Relaxed structures from a DFT study of these cases:
- tetrakis(dimethylamido)hafnium adsorbed on a full inhibitor layer of butanal (bound by butanal → C4H7O* + ½ H2; 5.9 per nm²) on bare Mo(110)
- the reaction Hf(NMe2)4 → C8H23HfN4* + H* (by C-H scission; Hf(NMe2)4 = tetrakis(dimethylamido)hafnium) at a full inhibitor layer of butanal (bound by butanal → C4H7O* + ½ H2; 5.9 per nm²) on bare Mo(110)
- the reaction Hf(NMe2)4 → Hf(NMe2)3* + NMe2* (Hf(NMe2)4 = tetrakis(dimethylamido)hafnium) at a full inhibitor layer of butanal (bound by butanal → C4H7O* + ½ H2; 5.9 per nm²) on bare Mo(110)
- the reaction [C4H7O]* + Hf(NMe2)4 → NMe2* + [C4H7O]Hf(NMe2)3* (Hf(NMe2)4 = tetrakis(dimethylamido)hafnium) at a full inhibitor layer of butanal (bound by butanal → C4H7O* + ½ H2; 5.9 per nm²) on bare Mo(110)
- tetrakis(dimethylamido)hafnium adsorbed on a full inhibitor layer of butanal (bound by butanal → C4H7O* + ½ H2; 5.9 per nm²), less one molecule per cell, on bare Mo(110)
- the reaction Hf(NMe2)4 → C8H23HfN4* + H* (by C-H scission; Hf(NMe2)4 = tetrakis(dimethylamido)hafnium) at a full inhibitor layer of butanal (bound by butanal → C4H7O* + ½ H2; 5.9 per nm²), less one molecule per cell, on bare Mo(110)
- the reaction [C4H7O]* + Hf(NMe2)4 → NMe2* + [C4H7O]Hf(NMe2)3* (Hf(NMe2)4 = tetrakis(dimethylamido)hafnium) at a full inhibitor layer of butanal (bound by butanal → C4H7O* + ½ H2; 5.9 per nm²), less one molecule per cell, on bare Mo(110)
- the reaction Hf(NMe2)4 → Hf(NMe2)3* + NMe2* (Hf(NMe2)4 = tetrakis(dimethylamido)hafnium) at a full inhibitor layer of butanal (bound by butanal → C4H7O* + ½ H2; 5.9 per nm²), less one molecule per cell, on bare Mo(110)

They can include metastable forms and reference structures, such as a clean host or a free molecule. Learned potentials proposed many of the starting structures, and made any amorphous part.

A slab (C40H80HfMo88N4O8), relaxed in r2SCAN+rVV10 with the first 44 atoms held:
221
Lattice="12.9631 0 0 -6.1003 11.8623 0 0 0 32.5" pbc="T T F"
Mo 6.482 0 6
Mo 9.15 0.539 6
Mo 11.819 1.078 6
Mo 1.525 1.618 6
Mo 4.194 2.157 6
Mo 6.863 2.696 6
Mo 9.532 3.235 6
Mo -0.762 3.774 6
Mo 1.906 4.314 6
Mo 4.575 4.853 6
Mo 7.244 5.392 6
Mo -3.05 5.931 6
Mo -0.381 6.47 6
Mo 2.288 7.01 6
Mo 4.957 7.549 6
Mo 7.625 8.088 6
Mo -2.669 8.627 6
Mo 0 9.166 6
Mo 2.669 9.706 6
Mo 5.338 10.245 6
Mo -4.957 10.784 6
Mo -2.288 11.323 6
Mo 0 0 8.223
Mo 2.669 0.539 8.223
Mo 5.338 1.078 8.223
Mo 8.007 1.618 8.223
Mo 10.676 2.157 8.223
Mo 0.381 2.696 8.223
Mo 3.05 3.235 8.223
Mo 5.719 3.774 8.223
Mo 8.388 4.314 8.223
Mo -1.906 4.853 8.223
Mo 0.763 5.392 8.223
Mo 3.431 5.931 8.223
Mo 6.1 6.47 8.223
Mo 8.769 7.01 8.223
Mo -1.525 7.549 8.223
Mo 1.144 8.088 8.223
Mo 3.813 8.627 8.223
Mo 6.482 9.166 8.223
Mo -3.813 9.706 8.223
Mo -1.144 10.245 8.223
Mo 1.525 10.784 8.223
Mo 4.194 11.323 8.223
Mo 1.518 1.589 10.433
Mo 4.18 2.163 10.431
Mo 9.547 3.232 10.379
Mo 9.9 5.91 10.419
Mo 2.296 7.029 10.436
Mo 7.646 8.099 10.45
Mo -2.653 8.611 10.444
Mo 0.009 9.194 10.42
Mo -4.958 10.767 10.415
Mo 6.477 0.005 10.461
Mo 9.128 0.523 10.489
Mo 11.818 1.06 10.465
Mo 6.865 2.694 10.512
Mo -0.749 3.772 10.461
Mo 1.901 4.304 10.469
Mo 4.595 4.853 10.496
Mo 7.251 5.393 10.494
Mo -0.375 6.462 10.48
Mo 4.964 7.557 10.484
Mo 2.672 9.725 10.471
Mo 5.325 10.237 10.458
Mo -2.298 11.318 10.452
Mo 2.666 0.526 12.534
Mo 10.639 2.166 12.518
Mo -1.526 7.53 12.506
Mo -0.04 0.085 12.63
Mo 7.984 1.773 12.615
Mo 2.968 3.146 12.577
Mo -1.904 4.772 12.647
Mo 3.414 5.923 12.597
Mo 8.805 7.014 12.637
Mo 6.546 9.119 12.635
Mo -1.163 10.229 12.609
Mo 5.27 1.053 12.703
Mo 0.406 2.678 12.747
Mo 5.57 3.822 12.702
Mo 8.542 4.334 12.684
Mo 0.789 5.43 12.67
Mo 6.265 6.537 12.678
Mo 1.174 8.011 12.678
Mo 3.798 8.584 12.671
Mo -3.823 9.662 12.682
Mo 1.557 10.753 12.678
Mo 4.24 11.36 12.772
H -0.473 8.702 13.588
O 7.099 0.508 14.033
O 3.847 4.317 14.089
O -0.33 4.357 14.174
O 10.424 0.991 14.292
O 6.248 5.144 14.267
O 3.771 7.207 14.281
O 2.979 10.592 14.349
O -3.876 8.357 14.371
C 11.616 0.326 14.541
C -0.157 1.193 14.616
H 6.785 2.894 14.626
C 7.567 4.8 14.587
C 2.541 7.791 14.573
C 7.915 9.055 14.62
C -1.108 11.539 14.621
C 5.908 0.784 14.711
H -0.572 2.209 14.74
C 7.783 3.353 14.658
C 1.356 6.946 14.672
C 6.653 8.321 14.75
H -0.545 10.568 14.656
H 1.644 5.888 14.827
H 6.839 7.258 14.944
H 3.112 0.452 15.245
H 2.63 8.586 15.309
H 4.729 9.164 15.322
H -4.896 9.876 15.325
H 5.436 11.437 15.325
C 3.868 4.433 15.447
H 7.994 5.428 15.363
C -0.183 4.312 15.528
H -2.819 10.596 15.484
H 6.016 1.429 15.576
H 0.208 8.491 15.611
C -2.283 11.546 15.567
H 1.625 1.573 15.708
H 8.741 1.744 15.719
H -0.561 6.925 15.657
C 2.925 10.901 15.657
H -4.952 11.751 15.719
C 0.763 0.908 15.789
H 3.425 2.45 15.827
H 0.822 4.031 15.849
H 4.098 5.439 15.774
C 0.404 7.426 15.76
C 5.676 8.891 15.78
C 8.547 2.809 15.853
H 9.531 3.278 15.928
H -2.136 4.85 15.95
H 0.919 10.436 16.027
H -3.399 6.635 16.052
H 3.859 11.253 16.078
H -2.259 8.483 16.199
H 6.095 9.826 16.175
C 3.625 3.419 16.275
C -1.176 4.572 16.377
C 1.86 10.763 16.455
H 5.158 6.949 16.554
H 8.025 7.027 16.822
C 5.396 7.941 16.938
C 9.055 6.716 17.015
C -1.896 11.8 17.025
H 6.762 2.545 17.074
C 7.747 3.016 17.144
H 4.613 0.939 17.158
C 0.108 1.118 17.152
H -0.256 2.14 17.239
C 0.981 7.217 17.158
H 12.218 0.45 17.302
H 7.569 4.077 17.342
H 1.207 6.162 17.333
H 1.907 7.785 17.281
C -2.411 8.524 17.274
H -1.125 11.098 17.352
H 9.037 5.741 17.505
H 4.543 8.284 17.532
H 6.255 7.849 17.612
H -2.761 11.701 17.689
C 3.604 3.522 17.769
C -1.015 4.584 17.863
H 0.28 7.548 17.931
N -3.239 7.691 17.868
H -1.885 9.25 17.879
C 1.865 11.078 17.919
H 9.69 0.532 18.001
H 0.822 0.94 17.963
H 8.258 2.583 18.008
H 5.096 5.067 18.036
H 3.446 5.684 17.993
H 7.235 0.014 18.116
H 2.589 3.297 18.128
H -0.001 4.258 18.118
H 4.228 2.724 18.191
H -1.096 5.62 18.222
H 10.921 2.704 18.277
C 4.067 4.856 18.339
H 6.664 10.16 18.378
H 3.961 10.707 18.359
H 9.915 4.128 18.482
H 1.488 10.206 18.475
C 3.213 11.494 18.493
C 10.924 3.739 18.62
H -4.573 10.35 18.687
C 7.418 10.192 19.175
H 4.029 4.841 19.431
H 7.254 6.005 19.489
H 3.133 11.705 19.561
H -1.825 3.744 19.692
H 5.341 8.614 19.83
H 7.213 11.076 19.796
H 8.027 4.463 19.873
Hf -3.819 7.937 19.919
H -0.32 8.77 20.025
N 7.42 8.969 19.96
C 7.74 5.435 20.295
H -1.219 7.283 20.345
H -1.462 10.956 20.349
C 6.138 8.713 20.58
C -1.073 8.319 20.688
N -2.324 9.056 20.657
N 8.886 6.158 20.828
C -2.168 10.445 21.02
H -3.128 10.961 20.96
H 6.975 5.259 21.065
H 6.173 7.791 21.164
H 5.855 9.532 21.256
H 9.891 4.454 21.564
H -0.646 8.267 21.699
C 9.543 5.442 21.896
H -1.787 10.556 22.045
H -2.557 6.003 22.259
H 8.864 5.28 22.745

A slab (C40H80HfMo88N4O8), relaxed in r2SCAN+rVV10 with the first 44 atoms held:
221
Lattice="12.9631 0 0 -6.1003 11.8623 0 0 0 32.5" pbc="T T F"
Mo 6.482 0 6
Mo 9.15 0.539 6
Mo 11.819 1.078 6
Mo 1.525 1.618 6
Mo 4.194 2.157 6
Mo 6.863 2.696 6
Mo 9.532 3.235 6
Mo -0.762 3.774 6
Mo 1.906 4.314 6
Mo 4.575 4.853 6
Mo 7.244 5.392 6
Mo -3.05 5.931 6
Mo -0.381 6.47 6
Mo 2.288 7.01 6
Mo 4.957 7.549 6
Mo 7.625 8.088 6
Mo -2.669 8.627 6
Mo 0 9.166 6
Mo 2.669 9.706 6
Mo 5.338 10.245 6
Mo -4.957 10.784 6
Mo -2.288 11.323 6
Mo 0 0 8.223
Mo 2.669 0.539 8.223
Mo 5.338 1.078 8.223
Mo 8.007 1.618 8.223
Mo 10.676 2.157 8.223
Mo 0.381 2.696 8.223
Mo 3.05 3.235 8.223
Mo 5.719 3.774 8.223
Mo 8.388 4.314 8.223
Mo -1.906 4.853 8.223
Mo 0.763 5.392 8.223
Mo 3.431 5.931 8.223
Mo 6.1 6.47 8.223
Mo 8.769 7.01 8.223
Mo -1.525 7.549 8.223
Mo 1.144 8.088 8.223
Mo 3.813 8.627 8.223
Mo 6.482 9.166 8.223
Mo -3.813 9.706 8.223
Mo -1.144 10.245 8.223
Mo 1.525 10.784 8.223
Mo 4.194 11.323 8.223
Mo 1.519 1.585 10.435
Mo 4.175 2.161 10.429
Mo 9.547 3.236 10.381
Mo 9.899 5.911 10.421
Mo 2.288 7.028 10.429
Mo 0 9.193 10.427
Mo -4.964 10.764 10.42
Mo 6.478 0.002 10.46
Mo 9.133 0.525 10.491
Mo 11.82 1.064 10.463
Mo 6.865 2.694 10.507
Mo -0.746 3.773 10.465
Mo 1.903 4.305 10.47
Mo 4.594 4.849 10.489
Mo 7.247 5.394 10.493
Mo -0.369 6.447 10.46
Mo 4.957 7.554 10.483
Mo 7.642 8.092 10.452
Mo -2.654 8.611 10.457
Mo 2.675 9.73 10.47
Mo 5.325 10.24 10.452
Mo -2.297 11.316 10.473
Mo 10.638 2.168 12.511
Mo -1.543 7.515 12.516
Mo -0.036 0.088 12.622
Mo 2.662 0.519 12.558
Mo 7.973 1.77 12.613
Mo 2.959 3.15 12.574
Mo 3.412 5.908 12.616
Mo 1.182 8.039 12.606
Mo 6.518 9.123 12.632
Mo 5.256 1.059 12.678
Mo 0.414 2.682 12.748
Mo 5.569 3.821 12.699
Mo 8.529 4.328 12.672
Mo -1.904 4.787 12.65
Mo 0.775 5.446 12.666
Mo 6.244 6.535 12.679
Mo 8.785 7.003 12.658
Mo 3.807 8.549 12.665
Mo -3.858 9.655 12.685
Mo -1.138 10.176 12.673
Mo 1.521 10.738 12.68
Mo 4.23 11.36 12.768
H -1.686 8.908 13.842
O 7.074 0.515 14.028
O 3.845 4.311 14.089
O -0.32 4.346 14.168
O 10.439 0.986 14.285
O 6.242 5.139 14.27
O 3.684 7.206 14.309
O 2.963 10.617 14.335
O -3.964 8.349 14.393
C 11.634 0.325 14.536
H -0.498 10.563 14.547
C -0.145 1.201 14.612
H 6.807 2.896 14.644
C 7.565 4.811 14.585
C 1.252 7.012 14.636
C 2.463 7.819 14.558
C 7.833 9.048 14.633
C -1.123 11.527 14.6
C 5.885 0.764 14.708
H -0.571 2.213 14.734
C 7.799 3.368 14.662
H 1.513 5.952 14.824
C 6.569 8.328 14.757
H 6.743 7.257 14.918
H 8.002 5.456 15.344
H 2.552 8.635 15.268
H -4.981 9.886 15.319
H 5.455 11.433 15.316
H 3.134 0.361 15.392
H 0.046 8.591 15.437
H 4.639 9.135 15.367
C -0.173 4.328 15.525
C 3.811 4.374 15.452
H -2.776 10.492 15.464
H 5.968 1.431 15.558
H -0.695 7.022 15.566
C 2.917 10.936 15.642
C -2.244 11.436 15.607
H 1.639 1.599 15.705
H 8.84 1.787 15.693
H 3.752 2.327 15.727
C 0.262 7.544 15.665
H -4.925 11.772 15.708
C 0.781 0.925 15.784
C 8.589 2.837 15.845
H 3.837 5.392 15.824
C 5.598 8.871 15.806
H 9.546 3.359 15.931
H 0.822 4.02 15.854
H -2.103 4.94 15.907
H 0.923 10.445 16.038
H 3.852 11.301 16.05
C 3.752 3.292 16.227
H 6.009 9.804 16.212
C -1.16 4.642 16.361
H 8.252 7.329 16.47
C 1.863 10.791 16.452
H 5.149 6.899 16.563
H 9.532 6.143 16.728
H -2.406 8.477 16.712
C 5.353 7.897 16.956
H 6.848 2.406 17.077
C 7.778 2.981 17.135
C 0.8 7.43 17.089
C -1.787 11.556 17.061
C 0.122 1.11 17.151
C 8.768 6.741 17.23
H 1.718 8.011 17.206
H 12.234 0.436 17.282
H 4.796 0.652 17.256
H -0.249 2.13 17.263
H 7.492 4.021 17.31
H 1.027 6.39 17.333
H -1.067 10.772 17.31
H 6.219 7.832 17.622
H 4.49 8.206 17.555
C 3.688 3.308 17.721
H 8.053 6.067 17.704
H -2.64 11.464 17.741
C -1.023 4.69 17.848
H 0.071 7.799 17.819
C -2.657 8.446 17.77
C 1.886 11.111 17.915
H 9.709 0.572 17.97
H 0.832 0.912 17.96
H 8.33 2.621 18.007
H 2.798 2.747 18.041
H 2.832 5.286 18.007
H 7.254 0.042 18.121
H 4.537 2.737 18.122
H -0.027 4.329 18.13
H 4.588 5.242 18.103
H -1.068 5.738 18.174
N -3.582 7.614 18.221
H 10.832 2.866 18.296
H 3.99 10.748 18.324
H 9.875 4.339 18.425
C 3.679 4.691 18.355
H -2.156 9.096 18.475
H 1.523 10.239 18.477
C 3.241 11.533 18.468
C 10.864 3.912 18.604
H 6.558 10.2 18.622
H -4.71 10.244 19.117
H 3.617 4.618 19.443
H 6.934 4.44 19.546
H 6.385 6.121 19.517
C 7.226 10.151 19.494
H 3.176 11.744 19.538
H -1.913 3.945 19.681
H 4.968 8.754 19.902
H 7.023 11.031 20.12
C 6.802 5.338 20.166
Hf 8.604 7.627 20.202
N 7.05 8.912 20.233
H -1.898 6.585 20.601
H -0.808 7.969 20.678
C 5.698 8.759 20.724
N 8.052 5.769 20.771
H 6.037 5.115 20.924
H 8.831 3.829 21.05
C -1.662 7.492 21.179
N -2.813 8.377 21.24
H 5.593 7.824 21.278
H 5.426 9.583 21.399
H -1.72 10.17 21.441
C 8.629 4.749 21.616
C -2.539 9.618 21.924
H -3.427 10.252 21.921
H 9.57 5.095 22.048
H -1.335 7.166 22.176
H 7.956 4.485 22.444
H -2.247 9.448 22.969

A slab (C40H80HfMo88N4O8, net moment 0.8 μB), relaxed in r2SCAN+rVV10 with the first 44 atoms held:
221
Lattice="12.9631 0 0 -6.1003 11.8623 0 0 0 32.5" pbc="T T F"
Mo 6.482 0 6
Mo 9.15 0.539 6
Mo 11.819 1.078 6
Mo 1.525 1.618 6
Mo 4.194 2.157 6
Mo 6.863 2.696 6
Mo 9.532 3.235 6
Mo -0.762 3.774 6
Mo 1.906 4.314 6
Mo 4.575 4.853 6
Mo 7.244 5.392 6
Mo -3.05 5.931 6
Mo -0.381 6.47 6
Mo 2.288 7.01 6
Mo 4.957 7.549 6
Mo 7.625 8.088 6
Mo -2.669 8.627 6
Mo 0 9.166 6
Mo 2.669 9.706 6
Mo 5.338 10.245 6
Mo -4.957 10.784 6
Mo -2.288 11.323 6
Mo 0 0 8.223
Mo 2.669 0.539 8.223
Mo 5.338 1.078 8.223
Mo 8.007 1.618 8.223
Mo 10.676 2.157 8.223
Mo 0.381 2.696 8.223
Mo 3.05 3.235 8.223
Mo 5.719 3.774 8.223
Mo 8.388 4.314 8.223
Mo -1.906 4.853 8.223
Mo 0.763 5.392 8.223
Mo 3.431 5.931 8.223
Mo 6.1 6.47 8.223
Mo 8.769 7.01 8.223
Mo -1.525 7.549 8.223
Mo 1.144 8.088 8.223
Mo 3.813 8.627 8.223
Mo 6.482 9.166 8.223
Mo -3.813 9.706 8.223
Mo -1.144 10.245 8.223
Mo 1.525 10.784 8.223
Mo 4.194 11.323 8.223
Mo 1.519 1.587 10.435
Mo 4.18 2.165 10.43
Mo 9.547 3.231 10.378
Mo 9.899 5.91 10.416
Mo 2.296 7.03 10.437
Mo -2.653 8.61 10.444
Mo 0.007 9.192 10.418
Mo -4.958 10.767 10.416
Mo 6.477 0.005 10.455
Mo 9.128 0.523 10.488
Mo 11.821 1.06 10.466
Mo 6.867 2.695 10.508
Mo -0.749 3.77 10.463
Mo 1.9 4.304 10.471
Mo 4.597 4.855 10.497
Mo 7.25 5.393 10.495
Mo -0.375 6.461 10.481
Mo 4.963 7.558 10.486
Mo 7.645 8.099 10.452
Mo 2.672 9.725 10.472
Mo 5.326 10.237 10.456
Mo -2.299 11.319 10.452
Mo 2.666 0.527 12.541
Mo 10.637 2.162 12.518
Mo -1.527 7.522 12.507
Mo -0.037 0.085 12.634
Mo 7.979 1.772 12.615
Mo 2.967 3.148 12.577
Mo -1.902 4.768 12.642
Mo 3.413 5.927 12.599
Mo 8.809 7.01 12.64
Mo 6.543 9.119 12.635
Mo -1.158 10.224 12.602
Mo 5.272 1.062 12.686
Mo 5.574 3.823 12.707
Mo 8.541 4.331 12.68
Mo 0.788 5.429 12.672
Mo 6.265 6.542 12.682
Mo 1.168 8.009 12.676
Mo 3.791 8.585 12.681
Mo -3.823 9.657 12.681
Mo 1.553 10.753 12.675
Mo 0.409 2.671 12.756
Mo 4.239 11.361 12.766
H -0.473 8.702 13.581
O 7.078 0.508 14.029
O 3.86 4.316 14.078
O -0.326 4.336 14.156
O 10.418 0.985 14.288
O 6.263 5.148 14.268
O 3.758 7.204 14.288
O 2.979 10.583 14.33
O -3.874 8.357 14.367
C 11.608 0.315 14.54
C -0.162 1.177 14.633
H 6.785 2.905 14.626
C 7.582 4.804 14.594
C 2.528 7.788 14.58
C 7.917 9.051 14.617
H -0.588 10.57 14.615
C -1.143 11.551 14.59
C 5.885 0.779 14.707
H -0.576 2.195 14.742
C 7.787 3.356 14.661
C 1.338 6.954 14.678
C 6.654 8.318 14.747
H 1.619 5.893 14.83
H 6.846 7.254 14.934
H 3.048 0.438 15.174
H 2.619 8.587 15.312
H 4.729 9.138 15.348
H -4.896 9.874 15.321
H 5.42 11.419 15.314
C 3.868 4.428 15.44
H 8.018 5.439 15.365
H -2.851 10.58 15.414
C -0.202 4.31 15.518
C -2.339 11.541 15.509
H 5.983 1.43 15.568
H 0.196 8.508 15.615
C 2.913 10.888 15.644
H 8.721 1.725 15.711
H -0.585 6.952 15.667
C 0.714 0.896 15.843
H 1.576 1.565 15.802
H 3.327 2.465 15.793
H 4.137 5.421 15.773
C 0.387 7.442 15.766
C 5.686 8.874 15.793
H -4.992 11.741 15.794
C 8.541 2.792 15.854
H 9.531 3.248 15.939
H 0.796 4.032 15.86
H -2.158 4.865 15.866
H 0.895 10.451 15.971
H 3.847 11.222 16.078
H 6.102 9.809 16.189
C 3.562 3.421 16.254
C -1.212 4.596 16.334
C 1.832 10.763 16.419
H 9.664 6.31 16.625
H 5.194 6.922 16.568
H 8.294 7.414 16.572
H -2.291 8.572 16.64
C 5.433 7.914 16.951
C -1.988 11.785 16.976
H 4.546 0.912 17.123
H 6.741 2.552 17.058
C 7.735 3.002 17.139
C -0.003 1.099 17.177
H -0.404 2.11 17.243
C 8.925 6.829 17.243
C 0.966 7.235 17.163
H 12.124 0.405 17.298
H 7.58 4.065 17.343
H 1.182 6.179 17.344
H 1.901 7.791 17.278
H -1.255 11.052 17.319
H 6.305 7.824 17.606
H 4.589 8.25 17.561
H -2.875 11.703 17.612
C 3.513 3.515 17.747
H 8.304 6.081 17.742
C -2.481 8.545 17.709
C -1.098 4.665 17.822
H 0.27 7.58 17.933
C 1.807 11.071 17.884
H 9.645 0.505 18.014
H 0.681 0.945 18.017
H 8.232 2.556 18.004
H 5.071 4.986 18.046
H 3.452 5.68 17.985
H 7.18 0.013 18.065
H 2.479 3.342 18.08
H -0.11 4.303 18.127
H -1.143 5.719 18.126
H 4.082 2.682 18.176
N -3.382 7.683 18.221
H 10.742 2.856 18.304
C 4.03 4.822 18.333
H 9.79 4.338 18.361
H -1.937 9.191 18.385
H 1.406 10.201 18.423
H 3.889 10.674 18.369
C 3.146 11.468 18.49
C 10.771 3.913 18.578
H 6.526 10.116 18.558
H -4.723 10.298 18.943
H 3.977 4.803 19.424
C 7.247 10.15 19.387
H 6.844 5.959 19.607
H 3.045 11.671 19.558
H -2.03 3.984 19.656
H 7.605 4.378 19.846
H 5.136 8.584 19.946
H 7.016 11.04 19.99
Hf 8.876 7.795 20.198
N 7.208 8.936 20.182
C 7.32 5.311 20.355
H -0.573 8.505 20.567
H -1.512 7.015 20.683
C 5.895 8.689 20.735
N 8.461 5.969 20.967
H 6.546 5.066 21.097
C -1.363 8.003 21.144
N -2.599 8.764 21.143
H -1.7 10.673 21.079
H 5.894 7.774 21.331
H 5.574 9.515 21.387
H 9.419 4.189 21.583
H -3.39 10.636 21.623
C -2.439 10.101 21.661
C 9.078 5.154 21.987
H -0.982 7.832 22.161
H 9.941 5.665 22.417
H -2.096 10.094 22.705
H 8.377 4.933 22.805
